Relaxed crystal structures

Na2ScIO6 (R-3), relaxed in r2SCAN:
{"group": "R-3", "cell": {"a": 5.48, "c": 13.436}, "sites": [["Na", "6c", 0, 0, 0.2531], ["Sc", "3a", 0, 0, 0], ["I", "3b", 0, 0, 0.5], ["O", "18f", 0.0217, 0.439, 0.2466]]}

LuAc2AlO6 (R-3), relaxed in r2SCAN:
{"group": "R-3", "cell": {"a": 5.758, "c": 13.882}, "sites": [["Ac", "6c", 0, 0, 0.2519], ["Lu", "3a", 0, 0, 0], ["Al", "3b", 0, 0, 0.5], ["O", "18f", 0.0228, 0.454, 0.2461]]}

Ac2MgHfO6 (R-3), relaxed in PBE0:
{"group": "R-3", "cell": {"a": 5.805, "c": 13.979}, "sites": [["Ac", "6c", 0, 0, 0.249], ["Mg", "3a", 0, 0, 0], ["Hf", "3b", 0, 0, 0.5], ["O", "18f", 0.0018, 0.4318, 0.2498]]}

Sr2HfZrO6 (R-3), relaxed in PBE0:
{"group": "R-3", "cell": {"a": 5.809, "c": 14.141}, "sites": [["Sr", "6c", 0, 0, 0.2503], ["Zr", "3a", 0, 0, 0], ["Hf", "3b", 0, 0, 0.5], ["O", "18f", 0.0009, 0.4351, 0.2499]]}

La2GaAlO6 (R-3), relaxed in PBE0:
{"group": "R-3", "cell": {"a": 5.444, "c": 13.196}, "sites": [["La", "6c", 0, 0, 0.2501], ["Ga", "3a", 0, 0, 0], ["Al", "3b", 0, 0, 0.5], ["O", "18f", 0.0065, 0.4518, 0.2487]]}

LiAc2TaO6 (R-3), relaxed in PBE0:
{"group": "R-3", "cell": {"a": 5.77, "c": 13.785}, "sites": [["Ac", "6c", 0, 0, 0.2491], ["Li", "3a", 0, 0, 0], ["Ta", "3b", 0, 0, 0.5], ["O", "18f", 0.0164, 0.4415, 0.2481]]}
